Relaxed crystal structures

CrFeAs (P-62m), relaxed in PBE:
{"group": "P-62m", "cell": {"a": 6.052, "c": 3.67}, "sites": [["Cr", "3f", 0.4174, 0, 0], ["Fe", "3g", 0.7515, 0, 0.5], ["As", "1a", 0, 0, 0], ["As", "2d", "1/3", "2/3", 0.5]]}

ScMnGe (P-62m), relaxed in PBE:
{"group": "P-62m", "cell": {"a": 6.596, "c": 3.924}, "sites": [["Sc", "3f", 0.417, 0, 0], ["Mn", "3g", 0.7713, 0, 0.5], ["Ge", "1a", 0, 0, 0], ["Ge", "2d", "1/3", "2/3", 0.5]]}

YMnGa (P-62m), relaxed in PBE:
{"group": "P-62m", "cell": {"a": 6.995, "c": 4.267}, "sites": [["Y", "3f", 0.424, 0, 0], ["Mn", "3g", 0.7751, 0, 0.5], ["Ga", "1a", 0, 0, 0], ["Ga", "2d", "1/3", "2/3", 0.5]]}

CrCoAs (P-62m), relaxed in PBE:
{"group": "P-62m", "cell": {"a": 6.062, "c": 3.664}, "sites": [["Cr", "3f", 0.4148, 0, 0], ["Co", "3g", 0.7483, 0, 0.5], ["As", "1a", 0, 0, 0], ["As", "2d", "1/3", "2/3", 0.5]]}

Cr3Co3GeAs2 (P-62m), relaxed in PBE:
{"group": "P-62m", "cell": {"a": 6.049, "c": 3.692}, "sites": [["Cr", "3f", 0.4194, 0, 0], ["Co", "3g", 0.7492, 0, 0.5], ["Ge", "1a", 0, 0, 0], ["As", "2d", "1/3", "2/3", 0.5]]}

Cr3Fe3GeAs2 (P-62m), relaxed in PBE:
{"group": "P-62m", "cell": {"a": 6.024, "c": 3.729}, "sites": [["Cr", "3f", 0.4197, 0, 0], ["Fe", "3g", 0.7533, 0, 0.5], ["Ge", "1a", 0, 0, 0], ["As", "2d", "1/3", "2/3", 0.5]]}

MnPdAs (P-62m), relaxed in PBE:
{"group": "P-62m", "cell": {"a": 6.686, "c": 3.707}, "sites": [["Mn", "3f", 0.3974, 0, 0], ["Pd", "3g", 0.7369, 0, 0.5], ["As", "1a", 0, 0, 0], ["As", "2d", "1/3", "2/3", 0.5]]}

CrCoGe (P-62m), relaxed in PBE:
{"group": "P-62m", "cell": {"a": 6.052, "c": 3.696}, "sites": [["Cr", "3f", 0.4225, 0, 0], ["Co", "3g", 0.7542, 0, 0.5], ["Ge", "1a", 0, 0, 0], ["Ge", "2d", "1/3", "2/3", 0.5]]}

Cr3Co3SiAs2 (P-62m), relaxed in PBE:
{"group": "P-62m", "cell": {"a": 6.017, "c": 3.622}, "sites": [["Cr", "3f", 0.4124, 0, 0], ["Co", "3g", 0.7543, 0, 0.5], ["Si", "1a", 0, 0, 0], ["As", "2d", "1/3", "2/3", 0.5]]}

Cr3Co3GaAs2 (P-62m), relaxed in PBE:
{"group": "P-62m", "cell": {"a": 6.014, "c": 3.755}, "sites": [["Cr", "3f", 0.4255, 0, 0], ["Co", "3g", 0.7504, 0, 0.5], ["Ga", "1a", 0, 0, 0], ["As", "2d", "1/3", "2/3", 0.5]]}

CrRuAs (P-62m), relaxed in PBE:
{"group": "P-62m", "cell": {"a": 6.409, "c": 3.728}, "sites": [["Cr", "3f", 0.407, 0, 0], ["Ru", "3g", 0.7444, 0, 0.5], ["As", "1a", 0, 0, 0], ["As", "2d", "1/3", "2/3", 0.5]]}
